Relaxed crystal structures

SrFe2O4 (P21/m), relaxed in r2SCAN:
{"group": "P2_1/m", "cell": {"a": 5.192, "b": 6.017, "c": 6.07, "beta": 106.03}, "sites": [["Sr", "2e", 0.7007, 0.25, 0.4927], ["Fe", "2a", 0, 0, 0], ["Fe", "2e", 0.4872, 0.25, 0.9629], ["O", "4f", 0.3969, 0.0014, 0.1959], ["O", "2e", 0.881, 0.25, 0.1639], ["O", "2e", 0.1076, 0.25, 0.8139]]}

Sr2Fe3O8 (P-1), relaxed in r2SCAN:
{"group": "P-1", "cell": {"a": 5.091, "b": 6.051, "c": 6.121, "alpha": 67.6, "beta": 68.55, "gamma": 88.69}, "sites": [["Sr", "2i", 0.1924, 0.7227, 0.5526], ["Fe", "1a", 0, 0, 0], ["Fe", "2i", 0.4614, 0.7334, 0.9691], ["O", "2i", 0.0737, 0.7011, 0.1805], ["O", "2i", 0.1739, 0.1224, 0.1668], ["O", "2i", 0.3581, 0.9933, 0.7596], ["O", "2i", 0.4934, 0.472, 0.2226]]}

Sr4Fe4O11 (P4/mmm), relaxed in r2SCAN:
{"group": "P4/mmm", "cell": {"a": 7.737, "c": 3.783}, "sites": [["Sr", "4k", 0.2555, 0.2555, 0.5], ["Fe", "1a", 0, 0, 0], ["Fe", "2f", 0, 0.5, 0], ["Fe", "1c", 0.5, 0.5, 0], ["O", "4l", 0.2358, 0, 0], ["O", "4n", 0.251, 0.5, 0], ["O", "2e", 0, 0.5, 0.5], ["O", "1d", 0.5, 0.5, 0.5]]}

Sr4Fe4O11 (Cmmm), relaxed in r2SCAN:
{"group": "Cmmm", "cell": {"a": 7.743, "b": 15.476, "c": 3.78}, "sites": [["Sr", "8q", 0.2566, 0.1277, 0.5], ["Fe", "2a", 0, 0, 0], ["Fe", "2b", 0.5, 0, 0], ["Fe", "4i", 0, 0.2488, 0], ["O", "4g", 0.2353, 0, 0], ["O", "4i", 0, 0.118, 0], ["O", "4i", 0, 0.3752, 0], ["O", "4e", 0.25, 0.25, 0], ["O", "2c", 0.5, 0, 0.5], ["O", "4j", 0, 0.2471, 0.5]]}

Sr3Fe3O8 (Cmmm), relaxed in r2SCAN:
{"group": "Cmmm", "cell": {"a": 16.546, "b": 5.513, "c": 3.733}, "sites": [["Sr", "2c", 0.5, 0, 0.5], ["Sr", "4h", 0.1705, 0, 0.5], ["Fe", "2a", 0, 0, 0], ["Fe", "4g", 0.3326, 0, 0], ["O", "8p", 0.0779, 0.235, 0], ["O", "4e", 0.25, 0.25, 0], ["O", "4h", 0.3378, 0, 0.5]]}

Sr4Fe4O11 (Pmmm), relaxed in r2SCAN:
{"group": "Pmmm", "cell": {"a": 10.949, "b": 5.475, "c": 3.777}, "sites": [["Sr", "1g", 0, 0.5, 0.5], ["Sr", "1h", 0.5, 0.5, 0.5], ["Sr", "2j", 0.2569, 0, 0.5], ["Fe", "1a", 0, 0, 0], ["Fe", "2k", 0.2506, 0.5, 0], ["Fe", "1b", 0.5, 0, 0], ["O", "4y", 0.1172, 0.2362, 0], ["O", "4y", 0.3752, 0.2479, 0], ["O", "2l", 0.2448, 0.5, 0.5], ["O", "1d", 0.5, 0, 0.5]]}

Sr4Fe4O11 (Pmmm), relaxed in r2SCAN:
{"group": "Pmmm", "cell": {"a": 15.913, "b": 3.796, "c": 3.77}, "sites": [["Sr", "2l", 0.1326, 0.5, 0.5], ["Sr", "2l", 0.3772, 0.5, 0.5], ["Fe", "1a", 0, 0, 0], ["Fe", "2i", 0.2543, 0, 0], ["Fe", "1b", 0.5, 0, 0], ["O", "2i", 0.1135, 0, 0], ["O", "2i", 0.374, 0, 0], ["O", "1e", 0, 0.5, 0], ["O", "2k", 0.2479, 0.5, 0], ["O", "1f", 0.5, 0.5, 0], ["O", "2j", 0.2457, 0, 0.5], ["O", "1d", 0.5, 0, 0.5]]}

Sr2Fe2O5 (Pmmm), relaxed in r2SCAN:
{"group": "Pmmm", "cell": {"a": 7.875, "b": 3.851, "c": 3.762}, "sites": [["Sr", "2l", 0.2638, 0.5, 0.5], ["Fe", "1a", 0, 0, 0], ["Fe", "1b", 0.5, 0, 0], ["O", "2i", 0.232, 0, 0], ["O", "1e", 0, 0.5, 0], ["O", "1f", 0.5, 0.5, 0], ["O", "1d", 0.5, 0, 0.5]]}

Sr2Fe2O5 (P4/mmm), relaxed in r2SCAN:
{"group": "P4/mmm", "cell": {"a": 5.516, "c": 3.736}, "sites": [["Sr", "2e", 0, 0.5, 0.5], ["Fe", "1a", 0, 0, 0], ["Fe", "1c", 0.5, 0.5, 0], ["O", "4j", 0.2344, 0.2344, 0], ["O", "1d", 0.5, 0.5, 0.5]]}

Sr3Fe3O8 (Pmmm), relaxed in r2SCAN:
{"group": "Pmmm", "cell": {"a": 12.019, "b": 3.787, "c": 3.766}, "sites": [["Sr", "2l", 0.1769, 0.5, 0.5], ["Sr", "1h", 0.5, 0.5, 0.5], ["Fe", "1a", 0, 0, 0], ["Fe", "2i", 0.3387, 0, 0], ["O", "2i", 0.1497, 0, 0], ["O", "1b", 0.5, 0, 0], ["O", "1e", 0, 0.5, 0], ["O", "2k", 0.3285, 0.5, 0], ["O", "2j", 0.3302, 0, 0.5]]}

KSrFe2O6 (Fm-3m), relaxed in r2SCAN:
{"group": "Fm-3m", "cell": {"a": 7.605}, "sites": [["Sr", "4a", 0, 0, 0], ["K", "4b", 0.5, 0.5, 0.5], ["Fe", "8c", 0.25, 0.25, 0.25], ["O", "24d", 0, 0.25, 0.25]]}
